Relaxed surfaces of KMnH2C6O7 (P21/c)

Miller indices refer to the conventional cell with roughly a = 8.6 Å, b = 11.1 Å, c = 9.1 Å, beta = 119.2°. A slab's termination, or an adsorbate's site, needn't be the most stable one. Unless it was free, the lattice is the bulk crystal's, which may come from another functional.

A (011) slab (48 C, 16 H, 8 K, 8 Mn and 56 O atoms), relaxed in r2SCAN:
136
Lattice="8.535 0 0 4.0824 13.7028 0 0 0 28.8214" pbc="T T F"
O 7.542 12.267 7.705
O 5.91 9.537 7.92
K 1.315 0.112 7.97
O 4.245 11.031 8.019
O 8.496 2.427 8.07
C 5.284 10.417 8.493
C 7.903 11.68 8.715
O 9.03 11.06 8.884
Mn 10.998 11.251 8.875
C 7.853 2.563 9.103
K 7.834 8.203 9.086
O 5.355 4.126 9.28
O 5.944 6.27 9.312
O 6.915 1.762 9.504
C 6.142 5.064 9.588
H 7.174 0.206 9.665
H 4.231 6.398 9.798
C 5.763 10.918 9.846
C 6.992 11.589 9.926
O 11.449 12.981 9.993
Mn 4.97 2.281 10.126
C 8.204 3.651 10.099
O 4.552 0.235 10.218
O 3.009 2.907 10.158
H 3.225 5.311 10.177
O 1.496 1.252 10.345
O 3.406 6.253 10.319
C 1.855 2.439 10.414
C 7.385 4.749 10.378
O 11.349 9.907 10.393
C 9.398 3.504 10.806
H 10.922 12.918 10.819
C 5.015 10.734 11.013
C 3.845 9.785 11.125
C 7.414 12.164 11.133
C 8.614 13.064 11.116
C 7.737 5.64 11.395
O 7.163 7.932 11.641
C 9.736 4.382 11.845
C 6.799 6.754 11.794
H 9.934 9.924 11.877
O 3.966 8.91 12.01
O 9.546 12.913 11.965
C 8.91 5.465 12.135
O 5.271 2.823 12.199
C 5.431 11.327 12.207
C 6.625 12.041 12.278
H 4.685 3.574 12.416
O 5.725 6.364 12.357
K 8.448 0.939 12.525
Mn 3.664 6.852 12.452
C 2.355 3.976 12.721
O 9.572 9.942 12.777
H 5.11 2.182 12.923
O 3.32 4.759 12.956
O 10.182 7.244 13.054
H 9.794 9.054 13.123
O 2.285 2.802 13.167
C 9.209 6.459 13.228
O 11.929 11.907 13.162
C 4.509 11.338 13.4
C 6.95 12.704 13.596
Mn 9.932 11.863 13.82
O 6.223 13.668 13.938
K 6.552 8.816 14.122
O 8.43 6.487 14.216
O 7.718 2.8 14.323
O 7.881 12.219 14.302
O 4.737 1.479 14.513
O 4.9 10.898 14.491
O 4.19 7.212 14.598
K 6.068 4.882 14.691
O 6.394 0.03 14.877
Mn 2.685 1.835 14.995
C 5.667 0.994 15.219
C 8.108 2.36 15.415
C 3.411 7.239 15.586
O 10.334 10.896 15.648
O 0.688 1.79 15.653
H 2.826 4.644 15.691
O 2.438 6.454 15.759
O 9.299 8.939 15.858
H 7.509 11.516 15.893
O 3.047 3.757 16.037
C 10.264 9.722 16.094
K 4.168 12.758 16.29
Mn 8.955 6.845 16.362
H 7.934 10.124 16.399
C 5.992 1.657 16.536
O 6.895 7.335 16.457
C 7.187 2.371 16.607
O 7.347 10.874 16.617
C 3.709 8.233 16.679
O 8.653 4.787 16.804
O 3.072 0.785 16.851
H 2.685 3.775 16.938
C 5.821 6.945 17.019
C 2.883 9.316 16.97
O 5.456 5.766 17.172
C 4.883 8.058 17.419
C 4.005 0.634 17.699
C 5.204 1.534 17.681
C 8.773 3.913 17.688
C 7.603 2.965 17.801
H 1.696 0.778 17.996
C 3.221 10.193 18.009
O 1.27 3.79 18.42
C 5.234 8.948 18.437
C 10.763 11.258 18.402
O 9.214 7.445 18.495
O 11.122 12.445 18.471
H 9.395 8.387 18.637
O 8.067 13.463 18.597
C 4.414 10.046 18.716
O 9.609 10.789 18.657
Mn 7.648 11.416 18.689
O 1.169 0.715 18.822
C 5.626 2.11 18.888
C 6.855 2.781 18.969
H 8.388 7.3 19.015
C 6.477 8.633 19.227
H 5.444 13.491 19.151
O 5.703 11.934 19.312
O 6.676 7.427 19.502
O 7.264 9.571 19.535
K 4.785 5.495 19.726
C 4.765 11.133 19.713
Mn 1.62 2.447 19.939
O 3.588 2.641 19.93
C 4.714 2.019 20.1
C 7.333 3.281 20.322
O 4.121 11.27 20.746
O 8.373 2.668 20.796
K 11.303 13.585 20.845
O 6.706 4.16 20.896
O 5.073 1.43 21.109

A (010) slab (24 C, 8 H, 4 K, 4 Mn and 28 O atoms), relaxed in r2SCAN:
68
Lattice="8.535 0 0 4.0824 8.0838 0 0 0 26.9142" pbc="T T F"
O 9.099 4.391 8.287
O 7.898 1.426 8.448
H 2.116 3.931 8.591
K 11.586 6.986 8.69
O 2.993 3.647 8.975
C 8.764 4.961 9.342
C 8.188 2.156 9.393
O 4.676 0.919 9.658
H 3.109 4.23 9.746
Mn 2.718 1.598 9.815
O 9.438 5.893 9.883
C 7.186 3.145 9.956
C 7.512 4.502 10.034
O 9.276 2.123 10.079
O 6.309 7.653 10.182
C 5.672 1.211 10.363
C 6.004 2.664 10.53
C 6.662 5.383 10.712
O 6.445 0.374 10.911
C 6.955 6.852 10.902
C 5.167 3.537 11.227
C 5.476 4.901 11.266
O 3.306 5.753 11.258
O 3.1 2.346 11.728
C 4.452 5.858 11.819
Mn 9.881 6.581 11.805
O 7.763 7.17 11.824
C 4.047 3.08 12.133
H 10.072 3.888 12.206
K 8.645 1.166 12.612
O 9.547 4.53 12.706
O 4.771 6.668 12.701
H 3.393 0.251 13.272
O 4.129 3.496 13.315
H 9.701 4.292 13.642
O 10.438 7.538 13.599
O 3.238 0.488 14.208
O 6.997 2.626 14.213
K 6.419 5.208 14.302
H 7.846 7.93 14.708
C 10.356 7.122 14.781
C 6.678 1.817 15.095
Mn 3.572 2.54 15.109
O 9.989 3.128 15.091
O 9.408 6.388 15.186
C 7.702 0.859 15.648
O 5.532 1.711 15.656
C 11.476 7.579 15.688
C 9.182 2.81 16.012
O 4.219 4.416 16.003
C 8.888 1.341 16.203
C 3.778 6.706 16.384
C 3.445 5.253 16.551
O 8.536 3.611 16.733
O 7.05 6.164 16.836
C 1.203 0.46 16.88
O 3.129 1.851 17.031
C 4.959 7.187 16.958
Mn 9.027 5.64 17.099
H 5.335 0.189 17.169
O 10.984 4.961 17.256
C 5.961 6.198 17.522
C 2.455 0.919 17.572
O 9.302 7.689 17.939
K 5.277 2.944 18.224
H 8.424 7.973 18.324
O 5.672 5.468 18.467
O 2.79 0.349 18.627

A (100) slab (48 C, 16 H, 8 K, 8 Mn and 56 O atoms), relaxed in r2SCAN with the first 72 atoms held:
136
Lattice="9.2289 0 0 0 11.0644 0 0 0 31.8419" pbc="T T F"
O 7.487 2.31 12.112
O 2.873 3.222 12.112
O 6.356 7.842 12.254
O 1.742 8.754 12.254
C 8.076 6.22 12.512
C 3.462 10.377 12.512
C 6.77 6.866 12.898
C 2.156 9.731 12.898
K 0.737 1.819 12.999
K 5.351 3.713 12.999
C 5.638 0.149 13.135
C 1.023 5.383 13.135
C 9.095 6.092 13.46
C 4.481 10.504 13.46
O 3.259 5.747 13.818
O 6.171 6.265 13.847
O 1.557 10.332 13.847
O 7.873 10.849 13.818
C 6.786 0.354 14.091
C 2.172 5.178 14.091
O 8.634 8.093 14.549
O 4.019 8.503 14.549
C 8.945 6.888 14.727
C 4.33 9.708 14.727
O 6.603 1.133 15.069
O 1.988 4.399 15.069
H 2.668 1.441 15.346
O 3.454 2.002 15.256
O 8.068 3.53 15.256
H 7.283 4.091 15.346
Mn 4.654 6.649 15.262
Mn 0.039 9.947 15.262
H 7.722 2.621 15.358
H 3.108 2.911 15.358
O 9.099 6.363 15.863
O 4.485 10.234 15.863
O 0.626 0.831 15.979
O 5.241 4.702 15.979
H 7.057 6.973 16.496
H 2.003 8.153 16.484
H 6.618 8.443 16.484
H 2.443 9.623 16.496
Mn 5.072 1.117 16.58
Mn 0.457 4.415 16.58
O 6.272 7.534 16.586
O 1.657 9.062 16.586
O 3.123 6.666 16.773
O 7.737 9.931 16.773
C 0.781 1.356 17.115
C 5.395 4.176 17.115
O 1.092 2.561 17.293
O 5.706 2.971 17.293
C 2.939 5.886 17.751
C 7.554 10.711 17.751
O 6.467 0.215 18.024
O 3.554 0.732 17.995
O 8.169 4.8 17.995
O 1.852 5.317 18.024
C 0.63 0.56 18.382
C 5.245 4.972 18.382
C 4.088 5.681 18.707
C 8.703 10.915 18.707
K 8.989 7.351 18.843
K 4.374 9.245 18.843
C 2.955 1.334 18.944
C 7.57 4.199 18.944
C 1.649 0.687 19.33
C 6.264 4.845 19.33
O 3.37 2.31 19.588
O 7.984 3.222 19.588
O 2.238 7.842 19.73
O 6.853 8.754 19.73
H 8.094 1.049 6.972
H 3.479 4.483 6.972
O 8.109 0.667 7.852
O 3.495 4.865 7.852
H 7.155 0.549 8.126
H 2.541 4.983 8.126
O 5.578 0.269 8.652
O 0.963 5.263 8.652
O 2.471 0.623 9.222
O 7.085 4.909 9.222
Mn 0.23 1.254 9.396
O 5.127 2.329 9.387
O 0.513 3.204 9.387
Mn 4.845 4.278 9.396
C 5.153 1.062 9.498
C 0.538 4.47 9.498
C 2.381 0.222 10.401
C 6.995 5.31 10.401
O 7.792 0.729 10.558
O 3.178 4.804 10.558
C 4.812 0.511 10.876
C 0.198 5.021 10.876
O 1.232 0.168 10.972
O 5.846 5.364 10.972
C 8.201 5.594 11.249
C 3.587 11.003 11.249
C 7.132 1.298 11.479
C 2.517 4.234 11.479
K 3.868 7.293 11.603
K 8.482 9.303 11.603
C 5.824 0.627 11.833
C 1.209 4.905 11.833
C 3.902 6.159 20.009
C 8.516 10.437 20.009
K 5.858 1.761 20.24
K 1.243 3.771 20.24
C 2.594 6.83 20.363
C 7.208 9.766 20.363
C 1.524 0.062 20.593
C 6.139 5.471 20.593
O 8.494 5.7 20.87
O 3.88 10.897 20.87
C 4.913 6.043 20.966
C 0.299 10.553 20.966
O 1.934 6.261 21.284
O 6.548 10.336 21.284
C 7.345 5.754 21.441
C 2.731 10.843 21.441
C 4.573 6.594 22.344
C 9.188 10.003 22.344
Mn 0.266 6.786 22.446
Mn 4.881 9.81 22.446
O 4.6 7.86 22.456
O 9.215 8.736 22.456
O 7.255 6.156 22.62
O 2.641 10.441 22.62
O 4.148 5.801 23.189
O 8.763 10.796 23.189
H 2.57 6.079 23.715
H 7.184 10.518 23.715
O 1.616 6.197 23.989
O 6.231 10.4 23.989
H 1.631 6.578 24.87
H 6.246 10.019 24.87

A (11-1) slab (48 C, 16 H, 8 K, 8 Mn and 56 O atoms), relaxed in r2SCAN with the first 62 atoms held:
136
Lattice="9.0561 0 0 -3.8475 13.4337 0 0 0 29.6517" pbc="T T F"
C 3.583 1.228 12.055
C -0.196 1.463 12.077
C 2.226 0.949 12.235
C 4.544 0.096 12.295
O 6.109 3.101 12.321
O 1.704 9.804 12.341
O -2.806 12.324 12.365
H 6.979 4.758 12.538
C 2.408 8.763 12.479
C 6.187 8.867 12.69
O 7.09 5.701 12.771
Mn 0.04 6.764 12.788
C -2.041 13.116 12.936
O 5.569 0.238 13.016
O 2.02 7.698 13.022
C 4.83 8.798 13.015
O 8.472 1.335 13.266
K 3.693 5.302 13.672
H 6.722 5.767 13.665
C -1.908 9.047 13.833
H 0.834 10.597 13.812
K 4.12 11.852 13.916
O -0.882 8.323 13.958
Mn 6.492 1.887 14.055
O -1.595 13.027 14.125
C 4.411 8.596 14.449
H 1.091 12.01 14.353
O -2.231 9.951 14.645
O 0.723 11.151 14.61
O 1.563 4.022 14.667
O 0.352 5.917 14.696
O 4.486 2.282 15.042
O 7.439 3.483 15.007
O 4.856 7.516 14.956
O 3.646 9.412 14.985
C 0.798 4.838 15.203
H 4.117 1.424 15.299
O 6.804 0.407 15.526
Mn -1.283 11.546 15.597
K 1.089 1.582 15.736
O 6.091 5.111 15.694
H 4.375 2.836 15.84
C 7.117 4.386 15.819
H -1.513 7.667 15.987
K 1.515 8.131 15.979
O -3.263 12.099 16.386
C 0.379 4.635 16.637
O 3.189 5.736 16.63
O -0.361 13.196 16.636
C 7.25 0.318 16.716
Mn 5.168 6.67 16.864
O -1.882 7.733 16.881
C -0.979 4.566 16.961
H -1.771 8.676 17.114
C 2.801 4.671 17.173
O 8.015 1.11 17.287
O 3.505 3.63 17.31
O -0.9 10.333 17.331
C 2.983 12.484 17.417
C 0.665 13.337 17.357
C 5.405 11.971 17.574
C 1.626 12.206 17.597
O 5.83 9.993 8.278
O 6.641 7.897 8.482
K 5.427 5.521 8.741
O -0.418 6.085 8.764
H -1.088 6.812 8.771
C 6.056 8.939 8.897
O 2.897 7.799 9.094
O 2.757 4.917 9.386
H -0.697 5.357 9.378
O 2.479 9.952 9.426
Mn 1.445 6.504 9.598
C 3.145 8.912 9.642
H 3.368 12.28 9.594
K -2.493 12.075 9.806
O 5.685 3.25 10.12
C 5.601 8.903 10.346
O -0.4 3.979 10.407
O 2.932 12.478 10.427
C 3.323 4.694 10.523
O -0.639 10.105 10.455
C 4.241 8.924 10.681
Mn 1.317 11.007 10.722
H 3.34 13.331 10.771
C -1.011 8.993 10.922
C 0.624 4.205 11.038
O -0.258 7.983 11.032
O 8.248 1.105 11.052
O 4.098 5.484 11.083
C 2.967 3.39 11.177
C 5.387 2.944 11.276
C 1.612 3.122 11.377
O 0.985 5.421 11.407
C -2.472 8.888 11.351
C 3.964 2.471 11.529
O 0.353 12.448 11.736
C 1.238 1.882 11.887
C 3.853 8.839 12.026
C 1.356 4.595 17.625
C 3.971 11.552 17.765
O 4.855 0.985 17.917
C 1.245 10.962 18.123
O 4.22 8.012 18.243
C 7.681 4.546 18.301
C 3.596 10.311 18.274
C -0.179 10.491 18.376
C 2.241 10.043 18.475
O 5.466 5.45 18.62
O 1.107 7.951 18.57
C 4.584 9.228 18.608
O -3.04 12.33 18.6
C 6.219 4.44 18.729
H 1.864 0.105 18.877
Mn 3.89 2.427 18.929
C 0.967 4.509 18.97
C 1.884 8.739 19.129
O 2.27 0.961 19.217
O 5.847 3.328 19.196
O 5.614 9.454 19.232
C -0.392 4.531 19.306
O -0.478 10.188 19.532
K 7.701 1.359 19.846
C 2.065 4.521 20.009
H 1.835 1.162 20.05
Mn 3.766 6.931 20.053
O 2.728 3.48 20.226
H 5.91 8.077 20.262
O 2.45 8.517 20.266
O 2.316 5.635 20.555
C -0.848 4.495 20.754
H 6.299 6.624 20.874
O 5.632 7.353 20.88
K -0.224 7.917 20.908
O -1.433 5.537 21.17
O -0.621 3.442 21.374

A (10-2) slab (72 C, 24 H, 12 K, 12 Mn and 84 O atoms), relaxed in r2SCAN:
204
Lattice="11.0644 0 0 0 14.9848 0 0 0 31.091" pbc="T T F"
K 3.129 3.294 7.622
K 2.403 10.787 7.622
O 5.468 5.925 7.734
O 0.064 13.418 7.734
O 2.269 0.682 7.961
O 3.264 8.174 7.961
O 0.707 2.278 8.139
O 4.825 9.77 8.139
C 1.289 1.191 8.506
C 4.244 8.683 8.506
H 9.244 3.855 8.67
H 7.352 11.347 8.67
H 10.603 3.04 8.881
C 5.157 5.759 8.901
H 5.994 10.533 8.881
C 0.375 13.252 8.901
O 9.879 3.598 9.343
O 6.717 11.09 9.343
O 4.607 4.678 9.372
O 0.926 12.17 9.372
C 0.704 0.634 9.795
C 4.828 8.126 9.795
C 5.375 6.844 9.943
C 0.157 14.336 9.943
O 2.641 2.719 10.394
O 2.891 10.212 10.394
C 0.621 1.566 10.84
C 1.448 2.826 10.785
C 4.912 9.058 10.84
C 4.084 10.319 10.785
O 8.196 5.498 11.089
C 6.115 6.553 11.099
O 8.4 12.991 11.089
C 10.482 14.046 11.099
Mn 4.296 3.759 11.171
O 0.957 3.916 11.19
C 6.958 5.301 11.232
Mn 1.236 11.251 11.171
O 4.576 11.408 11.19
C 9.638 12.794 11.232
Mn 10.065 4.577 11.269
Mn 6.532 12.069 11.269
O 6.446 4.181 11.505
O 10.151 11.674 11.505
K 7.342 1.329 11.903
K 9.255 8.821 11.903
C 10.914 1.283 11.968
C 5.683 8.776 11.968
C 10.327 0.022 12.103
C 6.27 7.514 12.103
O 4.84 2.192 12.453
O 10.539 6.249 12.528
O 0.692 9.685 12.453
O 6.057 13.741 12.528
O 3.354 0.508 12.673
O 3.52 5.041 12.687
O 2.178 8.001 12.673
O 2.012 12.534 12.687
O 9.746 3.168 12.798
H 2.548 5.048 12.777
O 6.851 10.661 12.798
H 2.984 12.54 12.777
C 4.28 1.212 13.069
C 10.637 2.291 13.053
C 1.253 8.705 13.069
C 5.959 9.783 13.053
H 6.961 3.792 13.406
C 6.908 7.174 13.427
H 9.636 11.285 13.406
C 9.689 14.666 13.427
H 3.869 4.788 13.563
C 0.154 6.108 13.579
H 1.663 12.28 13.563
C 5.378 13.6 13.579
O 0.951 5.156 13.806
O 4.581 12.648 13.806
O 8.786 0.403 13.89
H 8.386 3.541 13.928
O 7.811 7.896 13.89
H 8.21 11.033 13.928
O 6.368 6.181 14.007
O 10.229 13.674 14.007
O 0.162 2.182 14.149
O 5.37 9.675 14.149
O 7.45 3.553 14.213
O 9.147 11.046 14.213
C 4.913 0.914 14.416
C 0.619 8.406 14.416
C 0.04 7.159 14.65
K 3.773 7.387 14.694
C 5.492 14.651 14.65
K 1.76 14.88 14.694
O 2.925 2.925 14.841
O 2.607 10.417 14.841
C 4.125 3.134 15.149
C 1.408 10.626 15.149
O 4.636 4.289 15.203
O 0.896 11.782 15.203
C 4.947 1.901 15.404
Mn 1.058 3.761 15.389
C 0.585 9.394 15.404
Mn 4.474 11.253 15.389
Mn 6.627 4.995 15.725
Mn 9.969 12.488 15.725
C 10.462 6.904 15.866
C 6.134 14.397 15.866
O 10.15 4.511 16.001
O 6.447 12.003 16.001
C 9.642 5.665 16.092
C 6.955 13.158 16.092
K 9.223 1.33 16.421
O 8.438 5.875 16.391
K 7.373 8.823 16.421
O 8.159 13.367 16.391
C 5.603 1.655 16.612
C 10.994 9.148 16.612
C 6.171 0.401 16.853
O 1.903 5.141 16.946
O 5.666 6.587 16.87
C 10.425 7.893 16.853
O 3.629 12.633 16.946
O 10.93 14.079 16.87
O 0.754 2.431 16.962
O 4.778 9.924 16.962
O 2.345 0.852 17.153
H 2.845 5.128 17.208
O 3.187 8.344 17.153
H 2.687 12.621 17.208
O 6.539 3.668 17.399
O 10.058 11.161 17.399
C 1.373 1.504 17.574
C 4.159 8.997 17.574
C 5.765 2.707 17.676
H 9.511 3.962 17.741
C 10.832 10.199 17.676
H 7.085 11.455 17.741
H 1.419 4.969 17.774
H 4.113 12.461 17.774
C 5.121 6.408 17.986
C 0.411 13.9 17.986
C 6.767 0.133 18.225
O 4.305 5.466 18.243
C 9.829 7.626 18.225
O 1.227 12.958 18.243
H 8.099 3.874 18.373
H 8.498 11.366 18.373
O 7.669 0.873 18.635
O 9.051 3.806 18.586
O 8.927 8.365 18.635
O 7.545 11.299 18.586
O 5.165 2.544 18.77
O 0.367 10.037 18.77
C 0.765 1.171 18.903
O 10.404 6.674 18.86
C 4.767 8.664 18.903
O 6.193 14.167 18.86
C 5.35 7.404 19.079
C 0.182 14.896 19.079
K 3.662 0.039 19.296
K 1.87 7.531 19.296
O 0.87 4.536 19.632
O 4.662 12.028 19.632
O 2.695 3.258 19.747
O 2.837 10.75 19.747
C 1.445 3.417 19.754
C 4.087 10.909 19.754
C 0.667 2.137 19.898
C 4.866 9.63 19.898
Mn 4.49 4.254 19.956
Mn 1.042 11.746 19.956
O 6.499 4.744 20.174
Mn 9.841 5.087 20.157
O 10.097 12.236 20.174
Mn 6.756 12.579 20.157
C 6.039 7.126 20.258
C 10.557 14.619 20.258
C 6.935 5.913 20.392
C 9.661 13.406 20.392
O 8.136 6.168 20.644
O 8.46 13.66 20.644
C -0.001 1.858 21.093
C 5.533 9.351 21.093
C 10.535 0.582 21.29
K 7.818 2.105 21.313
C 6.061 8.074 21.29
K 8.779 9.598 21.313
O 9.92 3.797 21.706
O 6.677 11.29 21.706
O 4.231 5.22 21.822
O 1.301 12.713 21.822
C 10.95 3.058 22.02
C 5.647 10.551 22.02
H 4.983 5.774 22.309
H 0.549 13.266 22.309
H 3.579 4.969 22.484
H 1.954 12.461 22.484
C 9.996 0.106 22.627
C 6.601 7.598 22.627
O 0.767 3.325 22.81
O 4.766 10.817 22.81
O 6.082 6.505 23.007
O 10.515 13.997 23.007
O 9.125 0.789 23.176
O 7.471 8.281 23.176
